Relaxed point defects in Tl3NbS4 (Fdd2)

Each is one defect in a periodic cell, named by the atoms that it adds and removes. Nearby atoms may have rearranged, and its site needn't be the most stable one. Unless it was free, the lattice is the bulk crystal's, which may come from another functional.

Nb in place of one S atom (Nb17S63Tl48, charge +1), loosely relaxed in r2SCAN+rVV10:
128
Lattice="14.3222 0 -4.1861 0 -15.3318 4.1861 0 0 -16.7444" pbc="T T T"
S 12.53 -1.297 -18.687
S 12.037 -7.034 -17.822
Tl 11.299 -3.744 -17.137
S 8.98 -8.946 -16.867
S 9.374 -1.06 -16.872
S 13.091 -11.537 -16.747
Tl 7.589 -3.706 -16.51
Tl 14.228 -8.3 -16.378
Tl 0.386 -0.251 -16.425
Nb 10.623 -7.538 -16.108
S 4.78 -9.36 -15.431
S 9.745 -5.667 -15.108
Tl 9.988 -11.445 -14.986
Tl 4.19 -3.857 -14.834
S 12.554 -2.062 -14.788
Tl 7.161 -7.59 -14.634
S 11.827 -8.665 -14.517
S 2.331 -6.592 -14.543
Tl 0.524 -3.719 -14.237
Nb 10.779 -15.228 -14.062
Nb 13.813 -3.759 -13.919
S 2.222 -0.715 -13.878
Tl 13.587 -11.212 -13.81
Tl 4.342 -12.47 -13.731
S 7.563 -12.988 -13.461
S 7 -2.609 -13.403
Nb 1.009 -11.61 -13.236
S 11.57 -13.321 -13.008
Tl 3.319 -8.934 -13.045
Tl 14.115 -7.353 -12.703
Tl 10.227 -2.73 -12.672
S 8.767 -9.686 -12.637
S 5.341 -5.898 -12.601
Tl 14.199 -0.141 -12.546
Tl 14.137 -15.178 -12.318
Tl 10.343 -6.834 -12.322
S 12.584 -4.741 -12.243
S 4.737 -14.967 -12.137
Nb 7.625 -11.489 -11.806
Nb 6.561 -4.14 -11.778
S 0.051 -5.313 -11.288
Tl 3.379 -0.818 -11.077
Nb 2.999 -11.067 -11.039
S 5.5 -10.974 -10.968
S 1.521 -12.919 -10.878
S 8.498 -4.84 -10.752
Tl 7.055 -7.834 -10.664
Tl 11.082 -10.261 -10.566
Tl 7.285 -15.066 -10.477
Tl 3.136 -5.303 -10.542
Nb 3.549 -14.191 -10.365
Tl 7.046 -0.424 -10.446
S 12.43 -1.53 -10.35
Tl 11.028 -14.445 -10.204
S 5.268 -3.188 -10.155
S 8.88 -12.323 -10.062
S 2.414 -8.995 -9.687
Nb 10.742 -0.095 -9.749
S 11.922 -7.014 -9.535
S 1.41 -2.954 -8.768
S 4.97 -14.044 -8.527
S 5.252 -6.61 -8.514
Tl 11.399 -3.856 -8.472
S 12.756 -12.386 -8.352
S 9.033 -9.068 -8.388
S 9.281 -1.263 -8.415
Tl 14.3 -0.181 -8.276
Tl 6.703 -11.592 -8.038
Tl 7.511 -3.892 -8.029
Tl 2.801 -11.719 -7.945
Nb 3.576 -8.011 -7.884
Nb 10.711 -7.663 -7.72
S 4.624 -0.695 -7.715
S 9.589 -14.763 -7.42
S 14.146 -5.109 -7.1
Tl 4.099 -3.935 -6.843
S 0.076 -10.143 -6.683
S 9.75 -5.842 -6.669
S 4.568 -9.649 -6.624
S 2.219 -6.766 -6.551
Tl 10.061 -11.601 -6.545
S 12.101 -8.772 -6.266
Tl 7.158 -7.676 -6.311
S 12.622 -1.899 -6.093
S 1.616 -13.477 -5.957
Tl 0.375 -3.984 -6.024
Nb 3.464 -0.201 -5.821
Tl 13.789 -11.458 -5.67
Nb 13.864 -3.68 -5.372
S 7.165 -12.831 -5.055
Nb 0.428 -11.7 -5.082
S 7.301 -2.458 -5.036
S 2.659 -2.099 -4.793
S 11.654 -13.599 -4.516
S 5.435 -5.667 -4.425
S 8.797 -9.538 -4.263
Tl 10.32 -2.607 -4.194
Tl 4.084 -12.804 -4.122
Tl 0.151 -7.983 -4.097
Tl 3.829 -8.57 -3.923
Tl 10.541 -6.78 -3.949
Tl 14.183 -7.533 -3.847
S 12.73 -4.663 -3.636
Nb 6.674 -3.996 -3.487
Nb 7.692 -11.341 -3.418
S 1.706 -10.759 -3.438
Tl 3.027 -4.916 -2.494
S 5.739 -10.686 -2.379
S 8.558 -4.82 -2.434
Tl 7.011 -0.351 -2.37
Tl 7.314 -15.025 -2.287
Tl 11.182 -10.156 -2.245
Tl 7.04 -7.658 -2.183
S 1.698 -14.125 -2.05
Tl 3.243 -0.847 -2.057
S 9.046 -12.293 -1.83
S 5.449 -2.979 -1.838
Tl 11.84 -13.998 -1.444
S 2.343 -7.938 -1.27
S 1.595 -3.052 -0.337
S 4.852 -14.401 -0.204
Tl 2.795 -11.862 -0.096
S 5.264 -5.984 -0.005
Tl 6.772 -11.729 0.213
Nb 3.651 -7.499 0.532
S 9.723 -14.723 0.727
S 1.104 -10.041 1.851
S 1.411 -13.529 2.27

Nb in place of one S atom (Nb17S63Tl48, charge +3, atomic moments summing to 1.6 μB), relaxed in r2SCAN+rVV10:
128
Lattice="14.3222 0 -4.1861 0 -15.3318 4.1861 0 0 -16.7444" pbc="T T T"
S 12.536 -1.354 -18.682
S 12.032 -7.11 -17.818
Tl 11.308 -3.825 -17.125
S 13.118 -11.944 -16.776
S 8.98 -9.019 -16.827
S 9.361 -1.068 -16.825
Tl 0.206 -0.259 -16.582
Tl 7.608 -3.753 -16.489
Tl 14.184 -8.324 -16.348
Nb 10.643 -7.634 -16.084
S 4.706 -9.445 -15.4
S 9.771 -5.75 -15.108
Tl 10.006 -11.515 -14.989
Tl 4.245 -3.787 -14.884
S 12.616 -2.016 -14.853
Tl 7.159 -7.582 -14.648
S 2.3 -6.638 -14.597
S 11.884 -8.775 -14.512
Tl 0.449 -3.926 -14.248
Nb 10.789 -15.278 -14.027
Tl 13.665 -11.387 -13.851
Nb 13.824 -3.733 -13.936
S 2.328 -1.184 -13.778
Tl 4.481 -12.681 -13.655
S 7.524 -12.93 -13.463
S 6.925 -2.585 -13.443
Nb 0.96 -11.72 -13.313
Tl 3.188 -8.801 -13.174
S 11.612 -13.385 -12.961
S 8.774 -9.647 -12.67
Tl 10.202 -2.659 -12.742
Tl 14.09 -7.309 -12.632
S 5.334 -5.859 -12.592
Tl 14.215 -0.118 -12.526
Tl 14.138 -15.233 -12.36
Tl 10.368 -6.796 -12.288
S 12.562 -4.648 -12.259
S 4.859 -15.287 -11.988
Nb 7.613 -11.409 -11.817
Nb 6.563 -4.095 -11.785
S 0.041 -5.36 -11.244
S 5.438 -10.893 -11.059
Nb 2.986 -10.709 -11.086
S 2.005 -12.953 -10.993
S 8.538 -4.758 -10.804
Tl 3.3 -0.933 -10.696
Tl 11.107 -10.202 -10.576
Tl 7.058 -7.735 -10.63
Tl 3.136 -5.273 -10.528
S 12.389 -1.479 -10.405
Tl 7.348 -15.046 -10.339
Nb 3.514 -14.707 -10.258
Tl 7.034 -0.379 -10.248
Tl 11.003 -14.423 -10.135
S 8.858 -12.24 -10.084
S 5.295 -3.174 -10.12
Nb 10.739 -0.01 -9.78
S 2.428 -8.737 -9.7
S 11.926 -6.944 -9.544
S 1.426 -2.944 -8.766
S 4.828 -14.141 -8.483
Tl 11.42 -3.806 -8.475
S 12.746 -12.311 -8.439
S 9.01 -9.01 -8.404
S 5.333 -6.485 -8.416
S 9.379 -1.083 -8.277
Tl 14.263 -0.125 -8.295
Tl 2.745 -11.591 -7.975
Tl 6.631 -11.553 -8.049
Tl 7.606 -3.799 -8.031
Nb 3.636 -7.876 -7.84
Nb 10.699 -7.608 -7.743
S 4.594 -0.646 -7.615
S 9.481 -14.777 -7.417
S 14.206 -5.095 -7.149
S 0.12 -10.113 -6.8
S 9.762 -5.791 -6.664
Tl 4.161 -3.878 -6.747
Tl 10.047 -11.518 -6.614
S 4.582 -9.564 -6.623
S 2.268 -6.675 -6.493
S 12.078 -8.736 -6.301
Tl 7.208 -7.656 -6.255
S 12.69 -1.886 -6.078
S 1.615 -13.431 -6.042
Tl 0.377 -3.928 -6.03
Tl 13.801 -11.377 -5.737
Nb 3.428 -0.118 -5.728
Nb 13.885 -3.716 -5.394
Nb 0.424 -11.659 -5.169
S 7.131 -12.775 -5.116
S 7.267 -2.445 -5.024
S 11.687 -13.469 -4.662
S 2.589 -2.014 -4.728
S 5.469 -5.675 -4.395
S 8.874 -9.576 -4.271
Tl 10.313 -2.645 -4.242
Tl 4.052 -12.76 -4.148
Tl 0.133 -7.943 -4.107
Tl 10.518 -6.805 -3.957
Tl 3.83 -8.513 -3.923
Tl 14.121 -7.563 -3.905
S 12.697 -4.718 -3.707
S 1.721 -10.739 -3.537
Nb 6.695 -3.993 -3.462
Nb 7.689 -11.335 -3.449
Tl 3.051 -4.963 -2.468
S 5.748 -10.638 -2.415
S 8.601 -4.788 -2.431
Tl 11.208 -10.263 -2.27
Tl 7.052 -0.394 -2.286
Tl 7.115 -7.639 -2.197
Tl 7.22 -15.004 -2.148
S 1.681 -14.046 -2.011
Tl 3.24 -0.957 -1.984
S 9.012 -12.314 -1.84
S 5.444 -3.031 -1.801
Tl 11.485 -14.175 -1.691
S 2.313 -8.044 -1.268
S 1.575 -3.095 -0.285
Tl 2.786 -11.716 -0.185
S 4.799 -14.325 -0.074
S 5.27 -6.083 -0.055
Tl 6.807 -11.668 0.141
Nb 3.646 -7.566 0.494
S 9.701 -14.74 0.794
S 0.875 -10.12 1.823
S 1.554 -13.54 2.17

Nb in place of one S atom (Nb17S63Tl48, charge +5, atomic moments summing to 1.6 μB), loosely relaxed in r2SCAN+rVV10:
128
Lattice="14.3222 0 -4.1861 0 -15.3318 4.1861 0 0 -16.7444" pbc="T T T"
S 12.553 -1.338 -18.658
S 12 -7.113 -17.802
Tl 11.331 -3.868 -17.122
S 12.918 -12.411 -16.994
S 8.966 -9.029 -16.768
S 9.368 -1.069 -16.801
Tl 0.111 -0.343 -16.603
Tl 7.59 -3.711 -16.446
Tl 14.18 -8.21 -16.309
Nb 10.634 -7.641 -16.054
S 4.734 -9.51 -15.268
S 9.76 -5.741 -15.11
Tl 9.969 -11.558 -14.985
S 12.58 -2.04 -14.855
Tl 4.214 -3.897 -14.805
Tl 7.183 -7.567 -14.577
S 11.907 -8.763 -14.479
S 2.318 -6.737 -14.474
Tl 0.488 -3.81 -14.252
Nb 10.791 -15.27 -13.995
Tl 13.563 -11.393 -14.011
Tl 4.443 -12.772 -13.939
Nb 13.8 -3.739 -13.945
S 2.126 -0.781 -13.914
Nb 0.73 -12.172 -13.498
S 7.365 -12.875 -13.37
S 6.748 -2.519 -13.397
Tl 3.274 -8.827 -13.044
S 11.585 -13.356 -12.937
Tl 10.138 -2.671 -12.878
S 8.855 -9.649 -12.652
Tl 14.304 -0.163 -12.632
Tl 13.98 -7.284 -12.472
S 5.34 -5.867 -12.517
Tl 10.323 -6.728 -12.268
S 12.525 -4.649 -12.269
Tl 14.045 -15.189 -12.247
S 4.752 -15.216 -12.039
Nb 7.639 -11.324 -11.77
Nb 6.526 -4.057 -11.74
S 2.172 -12.464 -11.426
S 0.025 -5.316 -11.301
S 8.558 -4.616 -10.799
Tl 3.35 -0.955 -10.846
S 5.66 -10.51 -10.681
S 12.266 -1.474 -10.707
Nb 3.304 -10.434 -10.617
Tl 11.17 -10.222 -10.593
Tl 7.223 -7.582 -10.514
Tl 3.09 -5.255 -10.485
Tl 7.335 -15.029 -10.45
Nb 3.446 -14.421 -10.395
Tl 6.979 -0.391 -10.332
Tl 11.026 -14.464 -10.105
S 8.902 -12.24 -10.118
S 5.269 -3.193 -10.039
Nb 10.681 -0.004 -9.941
S 2.317 -8.461 -9.643
S 11.97 -7.001 -9.559
S 1.401 -2.934 -8.784
S 4.842 -14.046 -8.655
Tl 11.425 -3.815 -8.575
S 12.856 -12.336 -8.543
Tl 14.186 -0.422 -8.511
S 9.075 -9.045 -8.368
S 9.381 -1.107 -8.399
S 5.315 -6.529 -8.334
Tl 2.605 -11.543 -7.975
Tl 7.592 -3.771 -7.977
Tl 6.798 -11.574 -7.887
Nb 3.607 -7.874 -7.715
Nb 10.742 -7.61 -7.731
S 4.575 -0.659 -7.651
S 9.366 -14.633 -7.492
S 14.279 -5.138 -7.166
S 0.217 -10.168 -6.947
S 9.785 -5.778 -6.695
Tl 4.166 -3.891 -6.726
Tl 10.174 -11.46 -6.571
S 4.477 -9.68 -6.593
S 12.11 -8.711 -6.253
S 2.306 -6.65 -6.334
Tl 7.255 -7.66 -6.203
S 1.846 -13.368 -6.134
S 12.715 -1.977 -6.085
Tl 0.392 -3.937 -6.043
Tl 13.831 -11.454 -5.795
Nb 3.435 -0.119 -5.755
Nb 13.939 -3.784 -5.396
Nb 0.526 -11.66 -5.252
S 7.151 -12.826 -4.998
S 7.312 -2.398 -4.947
S 11.737 -13.573 -4.73
S 2.639 -2.03 -4.74
S 5.522 -5.653 -4.366
S 8.91 -9.576 -4.249
Tl 10.35 -2.681 -4.155
Tl 4.152 -12.756 -4.109
Tl 0.146 -7.958 -4.022
Tl 3.881 -8.493 -3.855
Tl 10.495 -6.75 -3.941
Tl 14.082 -7.671 -3.786
S 12.792 -4.787 -3.673
S 1.763 -10.731 -3.596
Nb 7.704 -11.313 -3.399
Nb 6.705 -3.957 -3.412
S 5.763 -10.605 -2.365
Tl 3.114 -5.047 -2.413
S 8.606 -4.741 -2.365
Tl 11.196 -10.272 -2.259
Tl 7.043 -0.388 -2.271
Tl 7.216 -15.015 -2.218
Tl 7.157 -7.591 -2.146
S 1.658 -14.091 -2.045
Tl 3.197 -1.018 -2.004
Tl 11.122 -14.534 -1.931
S 9.013 -12.291 -1.785
S 5.419 -3.023 -1.753
S 2.323 -8.182 -1.145
Tl 2.836 -11.674 -0.357
S 1.617 -3.103 -0.294
S 4.816 -14.283 -0.131
S 5.242 -6.127 0.02
Tl 6.843 -11.662 0.149
Nb 3.658 -7.65 0.601
S 9.669 -14.704 0.864
S 1.297 -13.762 1.787
S 0.935 -10.26 2.08

Nb in place of one S atom (Nb17S63Tl48, charge +7), loosely relaxed in r2SCAN+rVV10:
128
Lattice="14.3222 0 -4.1861 0 -15.3318 4.1861 0 0 -16.7444" pbc="T T T"
S 12.645 -1.252 -18.864
S 12.09 -6.995 -17.91
Tl 11.335 -3.792 -17.186
S 12.926 -12.316 -17.023
S 9.066 -8.953 -16.942
S 9.519 -1.078 -16.904
Tl 14.268 -8.143 -16.474
Tl 7.56 -3.684 -16.459
Nb 10.707 -7.556 -16.184
S 4.861 -0.245 -16.064
S 9.789 -5.681 -15.23
Tl 9.971 -11.427 -14.97
S 4.54 -9.432 -15.003
Tl 4.276 -3.857 -14.995
S 12.755 -2.005 -14.921
Tl 7.156 -7.589 -14.82
S 2.228 -6.496 -14.668
S 11.924 -8.696 -14.589
Tl 0.398 -3.932 -14.185
Nb 10.872 -15.188 -14.083
Tl 4.462 -12.888 -13.974
Tl 13.536 -11.249 -13.892
Nb 13.89 -3.733 -13.946
S 2.562 -1.528 -13.454
S 7.437 -12.93 -13.398
S 7.012 -2.303 -13.323
S 11.667 -13.339 -12.936
Nb 0.729 -12.898 -12.884
Tl 10.237 -2.547 -12.869
S 5.662 -5.672 -12.757
S 1.955 -10.748 -12.747
S 8.625 -9.625 -12.684
Tl 13.966 -7.257 -12.567
Tl 3.746 -7.912 -12.542
Tl 14.286 -0.183 -12.537
Tl 14.25 -15.286 -12.438
Tl 10.357 -6.65 -12.433
S 12.568 -4.599 -12.284
Nb 7.501 -11.363 -11.806
Nb 6.719 -3.904 -11.767
S 0.138 -5.382 -11.215
S 5.213 -11.013 -10.884
S 8.726 -4.494 -10.79
Nb 2.939 -11.108 -10.707
Tl 7.53 -15.015 -10.609
S 1.877 -13.377 -10.629
Tl 11.062 -10.128 -10.607
S 12.378 -1.48 -10.552
Tl 7.449 -7.414 -10.545
Tl 3.177 -5.069 -10.479
Tl 3.362 -0.968 -10.468
Tl 7.029 -0.367 -10.417
Tl 11.089 -14.436 -10.161
S 8.811 -12.169 -10.167
Nb 3.625 -15.047 -10.082
S 5.394 -3.161 -10.046
S 2.169 -9.107 -9.709
S 11.882 -6.989 -9.575
Tl 11.364 -3.86 -8.663
S 1.498 -2.984 -8.744
S 5.155 -6.79 -8.639
S 12.72 -12.305 -8.451
Tl 14.248 -0.232 -8.482
S 4.884 -14.189 -8.414
S 9.002 -9.064 -8.361
S 9.432 -1.043 -8.351
Tl 7.642 -3.669 -7.989
Nb 3.503 -8.117 -7.889
Tl 2.67 -11.843 -7.82
Tl 6.759 -11.56 -7.739
Nb 10.67 -7.619 -7.742
S 4.664 -0.656 -7.567
S 9.485 -14.634 -7.484
S 14.307 -4.986 -7.149
S 0.065 -10.198 -6.932
S 9.704 -5.789 -6.721
Tl 4.206 -3.793 -6.737
S 4.434 -9.747 -6.576
S 2.261 -6.81 -6.553
Tl 10.152 -11.515 -6.545
S 12.06 -8.693 -6.267
Tl 7.152 -7.592 -6.319
S 12.668 -1.764 -6.097
S 1.611 -13.482 -6.016
Tl 0.434 -3.953 -6.027
Tl 13.869 -11.391 -5.786
Nb 10.753 -15.318 -5.714
Nb 3.497 -0.082 -5.701
Nb 13.889 -3.607 -5.426
Nb 0.365 -11.663 -5.225
S 7.09 -12.833 -4.982
S 7.219 -2.349 -4.988
S 11.762 -13.512 -4.72
S 2.665 -1.995 -4.721
S 8.751 -9.529 -4.372
S 5.453 -5.62 -4.39
Tl 10.234 -2.612 -4.208
Tl 14.231 -0.422 -4.224
Tl 4.049 -12.761 -4.129
Tl 0.037 -7.899 -4.006
Tl 10.424 -6.729 -3.983
Tl 3.705 -8.42 -3.939
Tl 14.068 -7.448 -3.936
S 12.67 -4.668 -3.819
S 1.694 -10.71 -3.66
Nb 7.577 -11.243 -3.437
Nb 6.655 -3.921 -3.449
S 5.636 -10.514 -2.41
Tl 11.009 -10.14 -2.425
S 8.574 -4.67 -2.414
Tl 7.098 -0.412 -2.372
Tl 3.202 -5.045 -2.324
Tl 7.23 -14.909 -2.23
Tl 7.1 -7.531 -2.248
Tl 10.932 -14.418 -2.029
S 1.757 -14.023 -2.038
Tl 3.252 -0.935 -2.013
S 8.904 -12.148 -1.804
S 5.373 -3.006 -1.775
S 2.262 -8.423 -1.089
Tl 3.06 -11.493 -0.543
S 1.474 -2.795 -0.185
S 4.899 -14.24 -0.097
S 5.231 -6.261 -0.091
Tl 6.798 -11.379 0.169
Nb 3.568 -7.672 0.614
S 9.694 -14.538 0.852
S 1.29 -13.416 1.781

Nb in place of one S atom (Nb17S63Tl48, charge -1, atomic moments summing to 1.5 μB), relaxed in r2SCAN+rVV10:
128
Lattice="14.3222 0 -4.1861 0 -15.3318 4.1861 0 0 -16.7444" pbc="T T T"
S 12.458 -1.326 -18.735
S 12.075 -7.067 -17.842
Tl 11.429 -3.812 -17.045
S 9.023 -9.01 -16.843
S 12.953 -12.16 -16.703
S 9.351 -1.121 -16.742
Tl 7.606 -3.803 -16.538
Nb 10.692 -7.623 -16.122
S 4.845 -0.485 -15.94
S 4.669 -9.426 -15.482
S 9.789 -5.748 -15.137
Tl 4.259 -3.646 -14.982
Tl 10.115 -11.478 -14.903
Tl 7.116 -7.578 -14.77
S 12.689 -1.863 -14.798
S 2.324 -6.558 -14.674
S 11.917 -8.755 -14.544
Tl 0.485 -3.908 -14.351
Tl 13.972 -11.224 -14.174
Nb 10.706 -15.293 -13.998
Nb 13.883 -3.614 -13.934
S 7.098 -2.628 -13.48
S 7.39 -12.916 -13.41
Tl 4.138 -12.772 -13.35
S 2.446 -1.597 -13.271
Nb 0.846 -11.611 -13.228
Tl 3.281 -8.995 -13.104
S 11.574 -13.43 -12.956
S 8.596 -9.587 -12.666
Tl 14.241 -7.33 -12.73
S 5.388 -5.857 -12.675
Tl 10.278 -2.626 -12.693
Tl 14.25 -15.044 -12.641
Tl 0.085 -15.26 -12.471
Tl 10.414 -6.834 -12.362
S 12.606 -4.631 -12.317
Tl 0.119 -8.201 -12.195
Nb 7.477 -11.386 -11.781
Nb 6.611 -4.112 -11.834
S 0.052 -5.133 -11.352
Nb 2.553 -11.056 -11.175
S 14.293 -10.06 -11.011
S 5.354 -10.898 -10.921
S 8.552 -4.813 -10.815
S 2.087 -13.458 -10.669
Tl 11.03 -10.204 -10.712
Tl 6.869 -7.829 -10.659
Tl 3.202 -5.303 -10.64
S 12.412 -1.442 -10.359
Tl 3.29 -0.876 -10.398
Tl 7.309 -15.064 -10.324
Tl 7.057 -0.397 -10.256
Tl 10.925 -14.428 -10.214
S 5.31 -3.172 -10.199
S 8.809 -12.201 -10.09
Nb 3.558 -15.135 -9.985
S 2.549 -8.798 -9.701
S 11.897 -6.921 -9.568
S 1.481 -2.901 -8.705
Tl 11.393 -3.802 -8.507
S 4.953 -14.289 -8.372
S 12.727 -12.308 -8.437
S 8.989 -8.998 -8.443
S 5.298 -6.438 -8.42
Tl 14.175 -15.317 -8.335
S 9.373 -1.091 -8.283
Tl 2.91 -11.686 -8.105
Tl 6.628 -11.596 -8.078
Tl 7.567 -3.857 -8.08
Nb 3.618 -7.89 -7.853
Nb 10.679 -7.607 -7.774
S 4.742 -0.644 -7.556
S 9.517 -14.743 -7.384
S 14.199 -5.069 -7.189
S 9.757 -5.798 -6.674
Tl 4.138 -3.938 -6.74
Tl 10.053 -11.46 -6.611
S 4.595 -9.561 -6.618
S 2.188 -6.677 -6.524
S 12.061 -8.746 -6.342
Tl 7.165 -7.686 -6.29
S 12.625 -1.875 -6.234
S 1.489 -13.429 -6.119
Tl 0.389 -3.927 -6.035
Tl 13.839 -11.316 -5.769
Nb 3.504 -0.093 -5.721
Nb 10.755 -15.315 -5.556
Nb 13.86 -3.639 -5.47
Nb 0.366 -11.621 -5.244
S 7.25 -2.488 -5.102
S 7.181 -12.818 -5.047
S 2.637 -1.969 -4.707
S 11.7 -13.449 -4.596
S 5.47 -5.704 -4.425
S 8.875 -9.578 -4.282
Tl 10.307 -2.586 -4.272
Tl 4.061 -12.695 -4.224
Tl 0.132 -7.944 -4.186
Tl 0.003 -0.017 -4.089
Tl 10.58 -6.86 -3.958
Tl 3.827 -8.493 -3.93
Tl 14.171 -7.491 -3.817
S 12.639 -4.617 -3.798
S 1.706 -10.719 -3.623
Nb 6.714 -4.017 -3.517
Nb 7.716 -11.331 -3.414
Tl 3.039 -4.907 -2.49
S 8.64 -4.782 -2.49
S 5.751 -10.639 -2.419
Tl 7.15 -7.685 -2.227
Tl 7.297 -14.966 -2.054
S 1.788 -14 -2.063
Tl 11.597 -10.356 -2.132
Tl 6.956 -0.331 -2.07
S 5.455 -3.057 -1.873
Tl 3.304 -0.811 -1.932
S 9.025 -12.258 -1.775
Tl 11.33 -14.239 -1.631
S 2.219 -8.012 -1.314
S 1.541 -2.972 -0.364
S 5.255 -6.107 -0.194
S 4.865 -14.291 -0.079
Tl 2.728 -11.724 -0.018
Tl 6.814 -11.626 0.263
Nb 3.601 -7.537 0.426
S 9.535 -14.717 0.872
S 0.643 -9.97 1.877
S 1.537 -13.48 2.222

Nb in place of one S atom (Nb17S63Tl48, charge -3, atomic moments summing to 1.5 μB), relaxed in r2SCAN+rVV10:
128
Lattice="14.3222 0 -4.1861 0 -15.3318 4.1861 0 0 -16.7444" pbc="T T T"
S 12.425 -1.258 -18.73
Tl 6.996 -0.276 -18.6
S 11.978 -7.025 -17.939
S 12.83 -12.507 -16.988
Tl 11.522 -3.812 -17.031
S 8.973 -8.98 -16.804
S 9.316 -1.053 -16.705
Tl 7.761 -3.881 -16.513
Tl 0.152 -0.039 -16.466
Nb 10.713 -7.636 -16.148
S 4.478 -0.11 -15.721
Tl 10.045 -11.528 -15.082
S 4.549 -9.562 -15.086
S 9.845 -5.785 -15.083
Tl 4.505 -3.578 -15.132
S 12.042 -8.825 -14.722
Tl 7.164 -7.668 -14.654
S 2.233 -6.607 -14.737
S 12.681 -2.112 -14.738
Tl 0.598 -3.83 -14.188
Nb 10.692 -15.23 -13.967
Tl 13.901 -11.679 -13.987
Nb 13.856 -3.809 -13.817
Nb 3.337 -0.14 -13.694
S 7.199 -2.519 -13.589
S 7.291 -12.756 -13.488
S 11.354 -13.227 -13.021
S 2.987 -2.299 -12.961
Tl 4.206 -12.623 -12.947
Tl 14.168 -7.355 -12.727
S 5.465 -5.687 -12.723
Tl 10.349 -2.601 -12.712
S 8.933 -9.575 -12.645
Tl 0.123 -8.185 -12.603
Tl 3.696 -8.54 -12.418
Tl 10.512 -6.852 -12.326
S 12.545 -4.639 -12.133
S 1.757 -10.977 -12.031
Nb 6.708 -3.962 -11.889
Nb 7.695 -11.289 -11.805
Tl 13.637 -14.48 -11.354
S -0.001 -5.335 -11.256
S 5.675 -10.573 -10.962
S 8.639 -4.73 -10.877
Tl 3.166 -4.947 -10.694
Tl 7.107 -7.632 -10.591
Tl 11.311 -10.397 -10.55
S 12.364 -1.363 -10.482
Tl 10.699 -14.705 -10.181
S 5.481 -2.982 -10.234
Tl 2.891 -0.963 -10.153
Tl 7.053 -14.942 -10.117
S 8.849 -12.226 -10.061
Tl 6.828 -0.19 -10.027
S 1.274 -14.394 -9.611
S 11.963 -6.925 -9.569
S 2.516 -8.232 -9.543
S 13.047 -12.556 -8.985
Tl 11.424 -3.743 -8.573
S 1.485 -3.131 -8.584
Tl 2.799 -11.032 -8.543
S 8.978 -8.964 -8.455
S 5.415 -6.141 -8.365
Tl 6.425 -11.679 -8.172
Tl 7.618 -3.754 -8.156
S 9.461 -1.073 -8.207
S 4.606 -14.337 -7.865
Nb 10.713 -7.607 -7.805
Nb 3.692 -7.51 -7.731
Nb 2.125 -13.646 -7.35
S 4.634 -0.745 -7.449
S 9.332 -14.746 -7.331
S 0.051 -10.006 -7.177
S 4.616 -9.386 -6.78
S 9.837 -5.757 -6.729
Tl 9.976 -11.469 -6.622
Tl 4.207 -3.762 -6.545
Tl 13.929 -11.471 -6.378
S 12.049 -8.817 -6.402
Tl 7.252 -7.629 -6.282
S 2.271 -6.468 -6.269
S 12.834 -1.978 -6.317
Tl 0.383 -3.92 -5.907
Nb 0.741 -11.785 -5.843
Nb 10.702 -15.283 -5.598
Nb 3.484 -0.032 -5.622
Nb 14.004 -3.728 -5.421
S 7.17 -12.566 -5.201
S 7.266 -2.48 -5.114
Tl 3.789 -12.933 -4.754
S 11.658 -13.403 -4.664
S 2.565 -1.871 -4.584
Tl 0.229 -8.259 -4.518
Tl 14.178 -7.402 -4.268
S 5.573 -5.7 -4.33
Tl 10.437 -2.53 -4.303
Tl 14.26 -15.303 -4.155
S 8.985 -9.522 -4.235
Tl 0.135 -15.246 -4.133
S 1.93 -10.889 -4.012
Tl 10.629 -6.771 -4.018
Tl 3.854 -8.639 -3.938
S 12.716 -4.559 -3.729
Nb 7.695 -11.237 -3.453
Nb 6.796 -3.976 -3.484
S 0.08 -5.34 -2.773
S 8.769 -4.696 -2.52
S 5.792 -10.467 -2.408
Tl 3.245 -5.107 -2.287
Tl 11.257 -10.344 -2.197
Tl 7.23 -7.637 -2.243
Tl 7.161 -14.974 -2.003
S 1.781 -13.942 -2.011
Tl 11.052 -14.522 -1.862
S 8.916 -12.318 -1.836
S 5.527 -3.08 -1.802
Tl 3.354 -0.876 -1.823
S 2.392 -8.441 -1.189
Tl 2.875 -11.535 -0.3
S 1.657 -3.044 -0.258
S 5.345 -6.375 -0.088
S 4.899 -14.274 0.007
Tl 6.749 -11.535 0.221
Nb 3.63 -7.737 0.59
S 9.452 -14.781 0.905
S 0.072 -10.183 1.457
S 1.673 -13.493 2.029
Nb 0.48 -11.802 2.998
